Relaxed structures: SrSnO3/KNbO3 on KNbO3(001)

Each layer is strained to the substrate's lattice, and an alloy is one ordered cell. In a superlattice, the layers' middles were held while the interfaces relaxed.

Bulk SrSnO3, strained in its (001) plane, started from a⁻a⁻c⁻ tilts (SrSnO3), relaxed in r2SCAN:
{"group": "C2/c", "cell": {"a": 9.95, "b": 5.652, "c": 5.652, "beta": 124.22}, "sites": [["O", "4e", 0, 0.2822, 0.25], ["O", "8f", 0.2361, 0.0503, 0.1858], ["Sn", "4d", 0.25, 0.25, 0.5], ["Sr", "4e", 0, 0.2545, 0.75]]}
